Relaxed structures: Nb2C

In Nb2C, one Nb atom in 18 was replaced by Sc, Cr or W. All runs used one cell of 27 atoms, in which the atoms and the lattice relaxed.

Sc substituting for Nb in Nb2C (P-31m), 1 in 18, relaxed in r2SCAN:
27
Lattice="2.6954 -4.721 -4.9597 -5.4458 0 -4.9897 2.6954 4.721 -4.9597" pbc="T T T"
Nb -1.849 -3.137 -11.196
Nb 0.887 -1.621 -11.155
Nb -1.836 0 -11.206
Nb 3.526 0 -11.179
Nb 0.887 1.621 -11.155
Nb -1.849 3.137 -11.196
C 5.337 0 -9.953
C -0.021 0 -9.938
Nb -0.941 -1.585 -8.706
Nb 1.806 0 -8.685
Nb -0.941 1.585 -8.706
C -2.748 -1.578 -7.479
C -2.748 1.578 -7.479
C -0.023 -3.106 -7.424
C 2.692 -1.571 -7.442
C 2.692 1.571 -7.442
C -0.023 3.106 -7.424
Nb -1.815 0 -6.293
Nb 0.908 -1.573 -6.182
Nb 0.908 1.573 -6.182
C -0.055 0 -4.948
Nb 1.787 -3.12 -3.743
Nb -0.933 -1.6 -3.703
Sc -3.65 0 -3.744
Nb 1.824 0 -3.734
Nb -0.933 1.6 -3.703
Nb 1.787 3.12 -3.743

Sc substituting for Nb in Nb2C (P-31m), 1 in 18, relaxed in PBEsol:
27
Lattice="2.6756 -4.6784 -4.9312 -5.4059 0 -4.9612 2.6756 4.6784 -4.9312" pbc="T T T"
Nb -1.841 -3.111 -11.137
Nb 0.876 -1.603 -11.096
Nb -1.819 0 -11.145
Nb 3.5 0 -11.114
Nb 0.876 1.603 -11.096
Nb -1.841 3.111 -11.137
C -0.021 0 -9.882
C 5.303 0 -9.893
Nb -0.93 -1.567 -8.65
Nb -0.93 1.567 -8.65
Nb 1.788 0 -8.632
C -0.025 -3.083 -7.384
C -2.728 -1.563 -7.434
C 2.672 -1.557 -7.4
C -2.728 1.563 -7.434
C 2.672 1.557 -7.4
C -0.025 3.083 -7.384
Nb 0.898 -1.555 -6.153
Nb -1.801 0 -6.25
Nb 0.898 1.555 -6.153
C -0.047 0 -4.92
Nb 1.774 -3.096 -3.716
Nb -0.923 -1.58 -3.68
Sc -3.618 0 -3.725
Nb 1.807 0 -3.709
Nb -0.923 1.58 -3.68
Nb 1.774 3.096 -3.716

Cr substituting for Nb in Nb2C (P-31m), 1 in 18, relaxed in r2SCAN:
27
Lattice="2.728 -4.6807 -4.9376 -5.3666 0 -4.8888 2.728 4.6807 -4.9376" pbc="T T T"
Nb 0.98 -1.556 -11.092
Nb -1.779 0 -11.05
Nb 3.661 0 -11.095
Nb 0.98 1.556 -11.092
Nb -1.698 -3.11 -11.028
Nb -1.698 3.11 -11.028
C 0.046 0 -9.84
Nb -0.86 -1.607 -8.631
Nb 1.873 0 -8.634
Nb -0.86 1.607 -8.631
C 0.009 -3.187 -7.432
C -2.646 -1.567 -7.369
C 2.736 -1.577 -7.403
C -2.646 1.567 -7.369
C 2.736 1.577 -7.403
C 0.009 3.187 -7.432
Nb 0.932 -1.593 -6.161
Nb 0.932 1.593 -6.161
Nb -1.801 0 -6.124
C 0.026 0 -4.929
C -5.259 0 -4.81
Nb 1.816 -3.115 -3.7
Nb -0.912 -1.567 -3.698
Nb 1.843 0 -3.704
Nb -0.912 1.567 -3.698
Nb 1.816 3.115 -3.7
Cr -3.529 0 -3.607

Cr substituting for Nb in Nb2C (P-31m), 1 in 18, relaxed in PBEsol:
27
Lattice="2.7064 -4.6429 -4.9169 -5.3168 0 -4.8643 2.7064 4.6429 -4.9169" pbc="T T T"
Nb 3.647 0 -11.05
Nb -1.676 -3.087 -10.983
Nb 0.976 -1.537 -11.047
Nb -1.754 0 -11.004
Nb 0.976 1.537 -11.047
Nb -1.676 3.087 -10.983
C 0.049 0 -9.794
Nb -0.85 -1.59 -8.587
Nb 1.856 0 -8.59
Nb -0.85 1.59 -8.587
C 0.015 -3.16 -7.396
C 2.716 -1.567 -7.371
C 2.716 1.567 -7.371
C 0.015 3.16 -7.396
C -2.619 -1.554 -7.335
C -2.619 1.554 -7.335
Nb 0.924 -1.579 -6.142
Nb -1.775 0 -6.104
Nb 0.924 1.579 -6.142
C 0.031 0 -4.91
C -5.212 0 -4.788
Nb 1.804 -3.094 -3.678
Nb -0.902 -1.547 -3.678
Nb 1.823 0 -3.685
Nb -0.902 1.547 -3.678
Nb 1.804 3.094 -3.678
Cr -3.511 0 -3.578

W substituting for Nb in Nb2C (P-31m), 1 in 18, relaxed in r2SCAN:
27
Lattice="2.7226 -4.6935 -4.9387 -5.4047 0 -4.9166 2.7226 4.6935 -4.9387" pbc="T T T"
Nb -1.753 -3.106 -11.073
Nb 0.942 -1.567 -11.108
Nb -1.816 0 -11.078
Nb 3.637 0 -11.09
Nb 0.942 1.567 -11.108
Nb -1.753 3.106 -11.073
C 0.019 0 -9.862
Nb -0.893 -1.598 -8.644
Nb 1.853 0 -8.646
Nb -0.893 1.598 -8.644
C 0.012 -3.161 -7.418
C -2.683 -1.563 -7.386
C 2.725 -1.57 -7.408
C -2.683 1.563 -7.386
C 2.725 1.57 -7.408
C 0.012 3.161 -7.418
Nb 0.92 -1.594 -6.168
Nb 0.92 1.594 -6.168
Nb -1.835 0 -6.122
C -5.361 0 -4.884
C 0.018 0 -4.941
Nb 1.808 -3.113 -3.701
Nb -0.911 -1.577 -3.708
W -3.569 0 -3.682
Nb 1.841 0 -3.707
Nb -0.911 1.577 -3.708
Nb 1.808 3.113 -3.701

W substituting for Nb in Nb2C (P-31m), 1 in 18, relaxed in PBEsol:
27
Lattice="2.6991 -4.6545 -4.9177 -5.3598 0 -4.8966 2.6991 4.6545 -4.9177" pbc="T T T"
Nb 0.931 -1.549 -11.066
Nb 0.931 1.549 -11.066
Nb -1.741 -3.085 -11.032
Nb -1.798 0 -11.037
Nb 3.611 0 -11.049
Nb -1.741 3.085 -11.032
C 0.018 0 -9.819
Nb -0.885 -1.581 -8.602
Nb 1.832 0 -8.604
Nb -0.885 1.581 -8.602
C 0.012 -3.132 -7.385
C 2.701 -1.557 -7.376
C -2.661 -1.55 -7.356
C -2.661 1.55 -7.356
C 2.701 1.557 -7.376
C 0.012 3.132 -7.385
Nb 0.91 -1.577 -6.148
Nb -1.816 0 -6.104
Nb 0.91 1.577 -6.148
C -5.32 0 -4.867
C 0.018 0 -4.92
Nb 1.795 -3.091 -3.68
Nb -0.901 -1.559 -3.688
W -3.547 0 -3.66
Nb 1.821 0 -3.687
Nb -0.901 1.559 -3.688
Nb 1.795 3.091 -3.68
